Relaxed structures: Imm2 Cu2GeTe3(121) on P63/mmc Na3Sb(0001)

2 cells of Cu2GeTe3(121) on 4 of Na3Sb(0001), with [3-1-1] along [1-100]; the film is strained by −3.0% and −4.1% in the plane and +3.3% along its normal. The learned potential PET-MAD placed the film on the substrate, for up to three pairs of terminations. DFT then relaxed up to 6 Å on each side of the interface, with the rest of the substrate held and the rest of the film rigid, and the same atoms of each slab alone.

The interface (16 Cu, 8 Ge, 60 Na, 20 Sb and 24 Te atoms), relaxed in r2SCAN+rVV10:
128
Lattice="0 9.1766 0 -10.5962 0 0 0 0 48" pbc="T T F"
Na -10.588 3.063 6.607
Na -5.29 3.063 6.607
Na -7.939 7.651 6.607
Na -2.641 7.651 6.607
Sb -7.945 1.532 8.003
Sb -2.647 1.532 8.003
Sb -10.594 6.12 8.003
Sb -5.296 6.12 8.003
Na -10.592 0.002 8.162
Na -5.294 0.002 8.162
Na -7.943 4.59 8.162
Na -2.645 4.59 8.162
Na -5.298 3.057 9.67
Na 0 3.057 9.67
Na -7.947 7.646 9.67
Na -2.649 7.646 9.67
Na -7.947 1.529 11.191
Na -2.649 1.529 11.191
Na -5.298 6.118 11.191
Na 0 6.118 11.191
Na -5.298 0 12.758
Na 0 0 12.758
Sb -5.298 3.059 12.758
Sb 0 3.059 12.758
Na -7.947 4.588 12.758
Na -2.649 4.588 12.758
Sb -7.947 7.647 12.758
Sb -2.649 7.647 12.758
Na -7.947 1.529 14.326
Na -2.649 1.529 14.326
Na -5.298 6.118 14.326
Na 0 6.118 14.326
Na -5.298 3.059 15.905
Na 0 3.059 15.905
Na -7.947 7.647 15.905
Na -2.649 7.647 15.905
Na -5.298 0 17.472
Na 0 0 17.472
Sb -7.947 1.529 17.472
Sb -2.649 1.529 17.472
Na -7.947 4.588 17.472
Na -2.649 4.588 17.472
Sb -5.298 6.118 17.472
Sb 0 6.118 17.472
Na -5.298 3.059 19.04
Na 0 3.059 19.04
Na -7.947 7.647 19.04
Na -2.649 7.647 19.04
Na -7.947 1.529 20.618
Na -2.649 1.529 20.618
Na -5.298 6.118 20.618
Na 0 6.118 20.618
Na -5.298 0 22.186
Na 0 0 22.186
Sb -5.298 3.059 22.186
Sb 0 3.059 22.186
Na -7.947 4.588 22.186
Na -2.649 4.588 22.186
Sb -7.947 7.647 22.186
Sb -2.649 7.647 22.186
Na -2.68 1.471 23.652
Na -7.86 1.556 23.737
Na -5.287 6.14 23.689
Na -0.04 6.137 23.696
Na -10.459 3.085 25.303
Na -8.066 7.827 25.305
Na -5.3 3.038 25.568
Na -2.517 7.796 25.553
Sb -2.489 1.68 26.739
Sb -10.558 6.19 26.709
Sb -7.897 1.551 26.821
Na -7.854 4.665 26.807
Sb -5.37 6.464 26.8
Na -2.668 4.793 26.878
Na -10.581 0.065 27.226
Na -5.167 0.254 27.252
Na -10.229 3.532 28.368
Na -7.996 7.819 28.424
Te -2.747 0.338 29.442
Ge -5.554 5.898 29.395
Na -6.593 2.367 29.636
Te -3.755 4.063 29.62
Na -1.35 6.57 29.607
Te -8.008 5.099 29.913
Ge -0.336 1.353 30.059
Te -9.556 8.488 31.018
Te -5.465 7.639 31.547
Cu -7.282 0.118 31.687
Cu -2.57 4.394 31.793
Te -0.389 3.124 32.013
Cu -8.584 3.987 32.109
Cu -3.269 8.693 32.063
Te -6.903 2.262 32.901
Te -2.024 6.66 32.937
Ge -4.423 3.396 33.066
Ge -10.24 7.591 33.401
Te -8.411 5.761 33.912
Te -3.188 1.19 33.964
Cu -6.139 6.916 33.986
Cu -0.886 2.133 34.283
Te -9.95 0.363 35.101
Cu -7.585 1.271 35.147
Te -4.852 5.001 35.086
Cu -2.477 5.79 35.291
Te -1.006 3.89 36.063
Te -6.304 8.478 36.063
Ge -3.967 0.3 36.331
Ge -9.265 4.888 36.331
Te -7.617 2.972 37.071
Te -2.319 7.56 37.071
Cu -5.424 4.121 37.342
Cu -0.126 8.71 37.342
Te -3.929 2.207 38.086
Te -9.227 6.795 38.086
Cu -1.447 3.067 38.446
Cu -6.745 7.655 38.446
Te -0.02 1.051 39.327
Te -5.318 5.639 39.327
Ge -8.318 2.171 39.581
Ge -3.02 6.759 39.581
Cu -4.682 0.637 39.959
Cu -2.403 1.374 39.998
Cu -9.98 5.226 39.959
Cu -7.701 5.962 39.998
Te -7.025 0.094 40.442
Te -1.726 4.682 40.442
Te -8.325 3.974 41.436
Te -3.027 8.562 41.436

The strained slab of Imm2 Cu2GeTe3(121) alone (16 Cu, 8 Ge and 24 Te atoms), relaxed in r2SCAN+rVV10:
48
Lattice="0 9.1766 0 -10.5962 0 0 0 0 25.6" pbc="T T F"
Te -8.069 4.953 6.788
Ge -0.12 1.514 7.181
Te -2.668 0.786 7.251
Te -4.056 3.499 8.079
Te -9.539 8.4 8.087
Ge -6.168 5.276 8.335
Cu -7.409 0.081 8.97
Cu -2.034 4.615 8.988
Cu -8.282 4.209 9.232
Te -5.514 7.706 9.176
Te -0.045 3.178 9.276
Cu -3.128 8.654 9.32
Te -7.183 2.146 10.32
Te -1.929 6.691 10.335
Ge -10.154 7.698 10.535
Ge -4.761 2.991 10.589
Te -3.061 1.101 11.277
Te -8.414 5.822 11.27
Cu -0.827 2.244 11.489
Cu -6.109 6.869 11.482
Te -10.042 0.343 12.406
Te -4.772 4.919 12.376
Cu -7.695 1.215 12.603
Cu -2.428 5.785 12.63
Te -0.991 3.881 13.417
Te -6.289 8.47 13.417
Ge -3.952 0.291 13.685
Ge -9.25 4.88 13.685
Te -7.602 2.963 14.425
Te -2.304 7.551 14.425
Cu -5.408 4.113 14.696
Cu -0.11 8.701 14.696
Te -3.914 2.198 15.44
Te -9.212 6.786 15.44
Cu -1.431 3.058 15.8
Cu -6.729 7.647 15.8
Te -0.004 1.042 16.681
Te -5.302 5.63 16.681
Ge -8.302 2.162 16.935
Ge -3.004 6.75 16.935
Cu -4.667 0.629 17.313
Cu -9.965 5.217 17.313
Cu -2.387 1.365 17.352
Cu -7.685 5.953 17.352
Te -7.009 0.085 17.796
Te -1.711 4.673 17.796
Te -8.309 3.965 18.79
Te -3.011 8.554 18.79
